Relaxed surfaces of Zr5Ge3 (P63/mcm)

Miller indices refer to the conventional cell with roughly a = 8.1 Å, c = 5.6 Å. A slab's termination, or an adsorbate's site, needn't be the most stable one. Unless it was free, the lattice is the bulk crystal's, which may come from another functional.

A (0001) slab (12 Ge and 20 Zr atoms), relaxed in r2SCAN with the first 16 atoms held:
32
Lattice="8.0809 0 0 -4.0405 6.9983 0 0 0 24.8305" pbc="T T F"
Zr 4.04 2.333 10.309
Zr 0 4.666 10.309
Ge 3.131 0 11.713
Zr 6.025 0 11.713
Zr 1.028 1.781 11.713
Ge -1.566 2.712 11.713
Ge 2.475 4.287 11.713
Zr -3.012 5.218 11.713
Zr 4.04 2.333 13.117
Zr 0 4.666 13.117
Zr 2.056 0 14.522
Ge 4.95 0 14.522
Zr -1.028 1.781 14.522
Ge 1.566 2.712 14.522
Ge -2.475 4.287 14.522
Zr 3.012 5.218 14.522
Zr 4.04 2.333 7.565
Zr 0 4.666 7.565
Ge 4.915 0 8.748
Ge 1.583 2.742 8.748
Ge -2.458 4.257 8.748
Zr 2.037 0 9.091
Zr -1.018 1.764 9.091
Zr 3.022 5.234 9.091
Zr 4.04 2.333 16.113
Zr 0 4.666 16.113
Zr 5.981 0 17.178
Zr 1.05 1.819 17.178
Zr -2.991 5.18 17.178
Ge 3.082 0 17.345
Ge -1.541 2.669 17.345
Ge 2.499 4.329 17.345

A (0001) slab (24 Ge and 40 Zr atoms), relaxed in r2SCAN:
64
Lattice="8.0809 0 0 0 13.9966 0 0 0 26.2349" pbc="T T F"
Zr 0.058 9.372 7.575
Zr 4.099 11.623 7.575
Ge 0.895 7.03 8.771
Ge 5.638 9.705 8.752
Ge 1.598 11.29 8.752
Ge 4.935 13.965 8.771
Ge 1.535 2.697 8.91
Ge 5.576 4.302 8.91
Zr 2.009 0.013 9.121
Zr 7.041 1.774 9.052
Zr 3 5.225 9.052
Zr 6.049 6.986 9.121
Zr 3.026 8.799 9.099
Zr 7.066 12.196 9.099
Zr 4.033 2.301 10.1
Zr 8.074 4.698 10.1
Zr 0.002 9.339 10.3
Zr 4.042 11.655 10.3
Ge 3.142 0.012 11.729
Zr 6.023 0.016 11.716
Zr 1.012 1.776 11.74
Ge 6.5 2.74 11.671
Ge 2.46 4.258 11.671
Zr 5.052 5.222 11.74
Zr 1.983 6.982 11.716
Ge 7.182 6.986 11.729
Ge 2.469 9.709 11.746
Ge 6.51 11.286 11.746
Zr 5.076 8.779 11.758
Zr 1.036 12.215 11.758
Zr 4.044 2.338 13.11
Zr 0.004 4.66 13.11
Zr 8.077 9.336 13.125
Zr 4.037 11.659 13.125
Zr 7.045 1.781 14.477
Ge 1.571 2.711 14.489
Ge 5.612 4.288 14.489
Zr 3.005 5.217 14.477
Ge 0.898 7.011 14.505
Zr 6.098 7.014 14.519
Zr 3.029 8.774 14.495
Zr 7.069 12.22 14.495
Zr 2.058 13.98 14.519
Ge 4.939 13.984 14.505
Ge 5.621 9.738 14.564
Ge 1.581 11.257 14.564
Zr 4.039 2.341 15.935
Zr 8.079 4.657 15.935
Zr 0.007 9.299 16.134
Zr 4.048 11.696 16.134
Zr 1.015 1.801 17.136
Zr 5.055 5.197 17.136
Zr 2.032 7.011 17.114
Zr 6.072 13.984 17.114
Zr 5.081 8.772 17.183
Zr 1.04 12.223 17.183
Ge 2.505 9.695 17.325
Ge 6.546 11.3 17.325
Ge 3.146 0.032 17.464
Ge 6.483 2.707 17.483
Ge 2.443 4.291 17.483
Ge 7.186 6.966 17.464
Zr 3.982 2.374 18.66
Zr 8.023 4.624 18.66
